Relaxed structures: I-43m Li3NbO4(100) on I4/mcm Ba3TiS5(001)

1 cell of Li3NbO4(100) on 1 of Ba3TiS5(001), with [001] along [100]; the film is strained by +0.8% and +0.8% in the plane and −0.6% along its normal. The learned potential PET-MAD placed the film on the substrate, for up to three pairs of terminations. DFT then relaxed up to 6 Å on each side of the interface, with the rest of the substrate held and the rest of the film rigid, and the same atoms of each slab alone.

The interface (18 Ba, 60 Li, 20 Nb, 80 O, 30 S and 6 Ti atoms), relaxed in r2SCAN+rVV10:
214
Lattice="8.4275 0 0 0 8.4275 0 0 0 56" pbc="T T F"
S 3.976 4.101 7.034
Ba 3.47 6.873 7.31
Ba 1.348 3.05 7.421
S 2.66 0.915 9.174
S 1.265 5.568 9.215
S 7.304 2.8 9.361
S 5.559 7.115 9.424
Ti 0.041 4.239 10.601
Ba 4.325 4.189 10.625
Ti 4.16 8.4 10.607
Ba 8.389 0.002 10.914
S 5.363 1.309 11.966
S 1.359 3.022 11.968
S 7.19 5.414 12.037
S 2.994 7.146 12.048
S 0 0 14.102
Ba 2.854 1.36 14.102
Ba 7.067 2.854 14.102
S 4.214 4.214 14.102
Ba 1.36 5.574 14.102
Ba 5.574 7.067 14.102
S 5.47 1.257 16.209
S 1.257 2.957 16.209
S 7.171 5.47 16.209
S 2.957 7.171 16.209
Ba 0 0 17.569
Ti 4.214 0 17.569
Ti 0 4.214 17.569
Ba 4.214 4.214 17.569
S 2.957 1.257 18.928
S 7.171 2.957 18.928
S 1.257 5.47 18.928
S 5.47 7.171 18.928
S 0 0 21.036
Ba 5.574 1.36 21.036
Ba 1.36 2.854 21.036
S 4.214 4.214 21.036
Ba 7.067 5.574 21.036
Ba 2.854 7.067 21.036
S 3.012 1.274 23.109
S 7.171 3.01 23.113
S 1.326 5.396 23.154
S 5.382 7.117 23.152
Ba 8.381 0.003 24.243
Ba 4.312 4.17 24.365
Ti 0.013 4.206 24.548
Ti 4.184 8.424 24.545
S 5.553 1.26 25.762
S 7.316 5.654 25.801
S 1.234 2.854 25.912
S 2.656 7.453 25.931
S 4.226 4.379 27.634
Ba 1.326 5.377 27.725
Ba 3.282 1.468 27.793
O 6.364 0.251 30.138
O 4.45 2.292 30.058
O 8.314 2.296 30.141
O 2.283 4.358 30.131
Nb 4.236 4.47 30.059
Li 6.35 6.619 30.075
Li 0.017 0.175 30.209
O 6.293 4.176 30.177
O 0.087 6.414 30.244
O 4.329 6.356 30.208
O 2.183 0.128 30.256
Li 8.261 4.258 30.334
Nb 6.416 2.14 30.403
Li 1.771 2.523 30.415
Li 2.295 6.449 30.437
Li 4.452 8.301 30.374
Nb 2.305 0.297 32.127
O 4.265 4.317 32.073
Nb 8.336 6.317 32.123
O 6.373 2.191 32.239
Li 2.272 4.261 32.217
Li 4.439 6.331 32.245
O 0.159 0.034 32.314
O 4.16 0.127 32.29
Li 6.209 0.08 32.323
O 2.114 2.161 32.277
Li 6.232 4.339 32.347
O 0.048 4.455 32.286
O 6.481 6.488 32.263
O 2.063 6.567 32.331
Li 0.049 2.425 32.351
Li 4.264 2.373 32.367
Li 4.296 4.306 34.118
O 2.053 0.037 34.235
Li 6.329 2.278 34.23
O 0.16 6.562 34.234
Li 4.431 0.1 34.294
O 6.482 0.105 34.326
O 0.068 2.135 34.328
Li 2.113 2.434 34.297
Li 0.083 4.205 34.295
O 2.14 4.464 34.312
O 4.162 6.471 34.311
Li 6.199 6.487 34.302
O 4.277 2.262 34.415
O 6.344 4.341 34.415
Nb 8.348 0.266 34.459
Nb 2.3 6.323 34.458
O 0.059 0.118 36.316
Nb 4.129 2.108 36.275
Nb 6.501 4.487 36.276
O 2.145 6.479 36.319
O 4.285 0.242 36.418
Li 0.207 2.288 36.435
O 2.261 2.257 36.416
Li 1.997 4.308 36.434
O 8.37 4.337 36.414
O 6.347 6.354 36.419
Li 4.293 6.623 36.434
Li 6.338 8.405 36.434
O 6.273 2.357 36.487
O 4.357 4.241 36.49
Li 2.116 0.104 36.553
Li 0.089 6.49 36.552
Li 0.08 0.101 38.332
Li 2.122 6.5 38.334
O 4.374 2.34 38.397
O 6.256 4.256 38.397
O 6.356 0.245 38.471
Li 1.994 2.274 38.451
O 8.371 2.268 38.466
Li 0.214 4.317 38.45
O 2.259 4.327 38.467
O 4.277 6.353 38.47
Li 6.328 6.618 38.451
Li 4.304 8.405 38.453
O 2.135 0.128 38.569
Nb 6.503 2.112 38.612
Nb 4.126 4.486 38.609
O 0.07 6.469 38.568
Nb 2.288 0.273 40.433
Nb 8.342 6.322 40.431
O 6.359 2.265 40.475
O 4.272 4.332 40.472
O 0.143 0.027 40.646
O 4.157 0.124 40.571
Li 6.21 0.094 40.591
O 2.134 2.14 40.576
Li 0.08 2.409 40.59
Li 2.124 4.191 40.59
O 0.071 4.456 40.575
Li 4.421 6.502 40.591
O 6.474 6.471 40.573
O 2.059 6.571 40.644
Li 4.303 2.276 40.709
Li 6.329 4.318 40.709
Li 6.335 2.286 42.49
Li 4.293 4.314 42.488
O 2.042 0.042 42.553
Li 4.428 0.104 42.606
O 6.473 0.113 42.623
O 0.064 2.14 42.626
Li 2.114 2.404 42.607
Li 0.091 4.191 42.609
O 2.143 4.459 42.627
O 4.157 6.482 42.622
Li 6.208 6.488 42.607
O 0.16 6.553 42.553
O 4.283 2.256 42.725
O 6.348 4.341 42.725
Nb 8.34 0.273 42.766
Nb 2.289 6.326 42.768
O 0.059 0.118 44.628
Nb 4.129 2.108 44.587
Nb 6.501 4.487 44.589
O 2.145 6.479 44.631
O 4.282 0.241 44.721
Li 0.209 2.29 44.744
O 2.259 2.263 44.72
Li 2.001 4.305 44.744
O 8.371 4.332 44.718
O 6.349 6.355 44.723
Li 4.305 6.62 44.745
Li 6.326 8.403 44.744
Li 2.125 0.109 44.824
O 6.262 2.353 44.792
O 4.367 4.244 44.793
Li 0.077 6.484 44.82
Li 0.068 0.117 46.604
Li 2.134 6.477 46.599
O 4.362 2.342 46.714
O 6.27 4.252 46.714
O 2.159 0.139 46.823
O 6.354 0.233 46.775
Li 1.989 2.287 46.759
O 8.381 2.26 46.772
Li 0.22 4.305 46.757
O 2.252 4.336 46.776
O 4.28 6.362 46.778
O 0.049 6.451 46.823
Li 6.326 6.622 46.758
Li 4.311 8.395 46.76
Nb 6.512 2.102 46.926
Nb 4.122 4.492 46.929
Nb 2.221 0.2 48.669
Nb 8.414 6.39 48.669
O 6.362 2.252 48.767
O 4.273 4.337 48.77
O 4.096 0.082 48.935
Li 6.25 0.075 48.897
O 2.101 2.075 48.938
Li 4.254 2.226 48.871
Li 0.11 2.38 48.899
Li 2.095 4.21 48.904
Li 6.384 4.359 48.873
O 0.103 4.515 48.936
Li 4.41 6.523 48.901
O 6.539 6.512 48.936
O 2.004 6.608 48.996
O 0.192 8.417 48.979

The strained slab of I-43m Li3NbO4(100) alone (60 Li, 20 Nb and 80 O atoms), relaxed in r2SCAN+rVV10:
160
Lattice="8.4275 0 0 0 8.4275 0 0 0 32" pbc="T T F"
O 4.419 2.386 6.509
O 6.22 4.188 6.501
Li 0.035 0.15 6.63
O 6.32 0.298 6.58
Li 2.034 2.295 6.604
O 8.314 2.292 6.58
Li 0.197 4.279 6.602
O 2.33 4.284 6.58
O 4.324 6.279 6.58
Li 2.184 6.43 6.631
Li 6.313 6.577 6.601
Li 4.331 8.425 6.603
O 2.151 0.117 6.742
O 0.067 6.458 6.741
Nb 6.438 2.174 6.845
Nb 4.206 4.403 6.846
Nb 2.3 0.266 8.582
Nb 8.344 6.31 8.581
O 4.171 0.113 8.737
Li 6.21 0.082 8.746
O 2.147 2.136 8.738
O 6.373 2.24 8.689
Li 0.1 2.402 8.748
Li 2.117 4.176 8.75
O 4.271 4.339 8.689
O 0.07 4.44 8.738
Li 4.433 6.493 8.748
O 6.474 6.462 8.736
O 0.152 0.029 8.797
O 2.065 6.546 8.798
Li 4.288 2.252 8.917
Li 6.356 4.324 8.921
O 2.056 0.025 10.721
Li 6.354 2.259 10.701
Li 4.288 4.318 10.701
O 0.16 6.552 10.721
Li 4.434 0.083 10.773
O 6.484 0.106 10.793
O 0.076 2.126 10.794
Li 2.116 2.394 10.774
Li 0.1 4.182 10.776
O 2.14 4.451 10.796
O 4.159 6.471 10.794
Li 6.212 6.492 10.774
Nb 8.353 0.257 10.932
O 4.288 2.25 10.895
O 6.353 4.328 10.896
Nb 2.29 6.321 10.934
O 0.065 0.109 12.795
Nb 4.135 2.099 12.753
Nb 6.507 4.477 12.755
O 2.151 6.47 12.797
O 4.291 0.233 12.897
O 2.267 2.248 12.895
Li 0.213 2.279 12.913
Li 2.003 4.299 12.913
O 8.376 4.328 12.893
O 6.353 6.345 12.898
Li 4.299 6.614 12.912
Li 6.344 8.395 12.913
Li 2.122 0.095 13.031
O 6.279 2.348 12.966
O 4.363 4.232 12.968
Li 0.095 6.481 13.031
Li 0.086 0.091 14.811
Li 2.127 6.491 14.812
O 6.362 0.236 14.949
Li 2 2.265 14.929
O 4.38 2.33 14.876
O 8.377 2.259 14.945
O 6.262 4.247 14.875
Li 0.22 4.308 14.929
O 2.265 4.318 14.945
O 4.283 6.344 14.948
Li 6.334 6.609 14.93
Li 4.31 8.396 14.932
O 2.141 0.118 15.047
O 0.075 6.46 15.047
Nb 6.509 2.103 15.091
Nb 4.132 4.477 15.088
Nb 2.293 0.264 16.911
Nb 8.348 6.313 16.909
O 4.162 0.115 17.049
O 6.364 2.256 16.953
O 4.278 4.323 16.951
O 0.149 0.018 17.125
Li 6.216 0.085 17.069
O 2.139 2.131 17.054
Li 0.086 2.4 17.068
Li 2.13 4.182 17.069
O 0.077 4.447 17.053
Li 4.427 6.493 17.069
O 6.48 6.462 17.051
O 2.065 6.561 17.122
Li 4.308 2.267 17.187
Li 6.335 4.309 17.187
O 2.048 0.033 19.031
Li 6.341 2.277 18.968
Li 4.299 4.305 18.967
O 0.166 6.544 19.032
Li 4.434 0.094 19.085
O 6.479 0.104 19.101
O 0.07 2.131 19.105
Li 2.12 2.395 19.086
Li 0.097 4.182 19.088
O 2.148 4.449 19.105
O 4.163 6.473 19.101
Li 6.213 6.479 19.085
Nb 8.346 0.263 19.244
O 4.289 2.246 19.203
O 6.354 4.332 19.203
Nb 2.295 6.317 19.247
O 0.065 0.109 21.107
Nb 4.135 2.099 21.066
Nb 6.507 4.477 21.067
O 2.151 6.47 21.11
O 4.287 0.232 21.2
Li 0.215 2.28 21.222
O 2.265 2.254 21.198
Li 2.007 4.296 21.222
O 8.377 4.323 21.197
O 6.355 6.346 21.201
Li 4.311 6.61 21.223
Li 6.332 8.394 21.223
Li 2.131 0.1 21.302
O 6.268 2.344 21.27
O 4.373 4.235 21.271
Li 0.083 6.475 21.299
Li 0.073 0.107 23.082
Li 2.14 6.468 23.078
Li 1.995 2.278 23.237
O 4.368 2.333 23.193
O 6.276 4.243 23.192
Li 0.226 4.296 23.236
Li 6.332 6.612 23.236
Li 4.316 8.385 23.239
O 2.164 0.13 23.302
O 6.36 0.224 23.253
O 8.387 2.251 23.25
O 2.257 4.326 23.254
O 0.054 6.441 23.302
O 4.285 6.353 23.256
Nb 6.518 2.093 23.404
Nb 4.128 4.483 23.408
Nb 2.227 0.191 25.148
Nb 8.419 6.381 25.147
O 6.368 2.243 25.245
O 4.279 4.328 25.248
Li 4.26 2.217 25.35
O 4.102 0.073 25.413
Li 6.256 0.066 25.376
O 2.107 2.065 25.417
Li 0.116 2.37 25.377
Li 2.101 4.201 25.383
Li 6.39 4.35 25.352
O 0.109 4.506 25.414
Li 4.415 6.514 25.38
O 6.545 6.502 25.415
O 2.01 6.599 25.474
O 0.198 8.408 25.457
